Relaxed surfaces of TiCo3 (Pm-3m)

Miller indices refer to the conventional cell with roughly a = 3.6 Å. A slab's termination, or an adsorbate's site, needn't be the most stable one. Unless it was free, the lattice is the bulk crystal's, which may come from another functional.

A (111) slab (12 Co and 4 Ti atoms, net moment 11.9 μB), relaxed in RPBE:
16
Lattice="5.1451 0 0 2.5726 4.4558 0 0 0 21.0015" pbc="T T F"
Co 1.275 0.736 7.405
Co 3.87 0.736 7.405
Co 2.573 2.984 7.405
Ti 5.145 2.971 7.359
Co 5.145 1.49 9.426
Co 3.863 3.711 9.426
Co 6.427 3.711 9.426
Ti 2.573 1.485 9.479
Ti 0 0 11.522
Co 3.863 2.23 11.575
Co 6.427 2.23 11.575
Co 5.145 4.451 11.575
Co 1.298 0.749 13.597
Co 3.848 0.749 13.597
Co 2.573 2.958 13.597
Ti 5.145 2.971 13.642

A (111) slab with H added as an adsorbate (12 Co, 1 H and 4 Ti atoms, net moment 11.3 μB), relaxed in RPBE with the first 8 atoms held:
17
Lattice="5.1451 0 0 2.5726 4.4558 0 0 0 21.0015" pbc="T T F"
Ti 5.145 2.971 6.109
Co 1.275 0.736 6.155
Co 3.87 0.736 6.155
Co 2.573 2.984 6.155
Ti 2.573 1.485 8.229
Co 5.145 1.49 8.176
Co 3.863 3.711 8.176
Co 6.427 3.711 8.176
Ti 0 0 10.277
Co 3.865 2.232 10.33
Co 6.426 2.231 10.33
Co 5.146 4.45 10.33
Co 1.307 0.754 12.353
Co 3.841 0.754 12.353
Co 2.574 2.949 12.353
Ti 5.146 2.971 12.367
H 0.002 0.001 13.27

A (111) slab with H added as an adsorbate (12 Co, 1 H and 4 Ti atoms, net moment 11.4 μB), relaxed in RPBE with the first 8 atoms held:
17
Lattice="5.1451 0 0 2.5726 4.4558 0 0 0 21.0015" pbc="T T F"
Ti 5.145 2.971 6.109
Co 1.275 0.736 6.155
Co 3.87 0.736 6.155
Co 2.573 2.984 6.155
Ti 2.573 1.485 8.229
Co 5.145 1.49 8.176
Co 3.863 3.711 8.176
Co 6.427 3.711 8.176
Co 3.865 2.229 10.321
Co 6.429 2.229 10.336
Co 5.147 4.45 10.321
Ti 2.581 4.451 10.279
Co 3.819 0.765 12.318
Co 1.286 0.767 12.358
Co 2.551 2.959 12.358
Ti 5.133 2.977 12.367
H 3.543 3.896 13.369

A (111) slab with H added as an adsorbate (12 Co, 1 H and 4 Ti atoms, net moment 11.9 μB), relaxed in RPBE with the first 8 atoms held:
17
Lattice="5.1451 0 0 2.5726 4.4558 0 0 0 21.0015" pbc="T T F"
Ti 5.145 2.971 6.109
Co 1.275 0.736 6.155
Co 3.87 0.736 6.155
Co 2.573 2.984 6.155
Ti 2.573 1.485 8.229
Co 5.145 1.49 8.176
Co 3.863 3.711 8.176
Co 6.427 3.711 8.176
Ti 0 0 10.28
Co 3.866 2.232 10.329
Co 6.424 2.232 10.329
Co 5.145 4.447 10.329
Co 1.286 0.742 12.382
Co 3.859 0.742 12.382
Co 2.573 2.971 12.382
Ti 5.145 2.971 12.391
H 2.573 1.485 13.296

A (111) slab with CO added as an adsorbate (1 C, 12 Co, 1 O and 4 Ti atoms, net moment 10.4 μB), relaxed in RPBE with the first 8 atoms held:
18
Lattice="5.1451 0 0 2.5726 4.4558 0 0 0 21.0015" pbc="T T F"
Ti 5.145 2.971 6.109
Co 1.275 0.736 6.155
Co 3.87 0.736 6.155
Co 2.573 2.984 6.155
Ti 2.573 1.485 8.229
Co 5.145 1.49 8.176
Co 3.863 3.711 8.176
Co 6.427 3.711 8.176
Ti 0 0 10.304
Co 3.87 2.234 10.309
Co 6.421 2.234 10.31
Co 5.145 4.444 10.31
Ti 5.144 2.97 12.333
Co 1.304 0.753 12.365
Co 3.839 0.754 12.364
Co 2.572 2.948 12.364
C 7.716 4.455 13.639
O 7.716 4.455 14.844

A (111) slab with CO added as an adsorbate (1 C, 12 Co, 1 O and 4 Ti atoms, net moment 11.4 μB), relaxed in RPBE with the first 8 atoms held:
18
Lattice="5.1451 0 0 2.5726 4.4558 0 0 0 21.0015" pbc="T T F"
Ti 5.145 2.971 6.109
Co 1.275 0.736 6.155
Co 3.87 0.736 6.155
Co 2.573 2.984 6.155
Ti 2.573 1.485 8.229
Co 5.145 1.49 8.176
Co 3.863 3.711 8.176
Co 6.427 3.711 8.176
Ti 0 0 10.265
Co 3.87 2.234 10.329
Co 6.419 2.235 10.329
Co 5.145 4.443 10.329
Co 1.296 0.749 12.4
Co 3.847 0.749 12.402
Co 2.572 2.959 12.4
Ti 5.144 2.971 12.377
C 2.571 1.484 13.764
O 2.567 1.489 14.959

A (111) slab with CO added as an adsorbate (1 C, 12 Co, 1 O and 4 Ti atoms, net moment 10.9 μB), relaxed in RPBE with the first 8 atoms held:
18
Lattice="5.1451 0 0 2.5726 4.4558 0 0 0 21.0015" pbc="T T F"
Ti 5.145 2.971 6.109
Co 1.275 0.736 6.155
Co 3.87 0.736 6.155
Co 2.573 2.984 6.155
Ti 2.573 1.485 8.229
Co 5.145 1.49 8.176
Co 3.863 3.711 8.176
Co 6.427 3.711 8.176
Co 2.576 0.003 10.332
Ti 5.141 0.006 10.29
Co 3.862 2.228 10.332
Co 6.406 2.247 10.314
Co 1.274 0.763 12.308
Co 2.553 2.972 12.307
Co 3.793 0.787 12.449
Ti 5.129 2.986 12.372
C 3.9 0.715 14.19
O 3.966 0.669 15.357
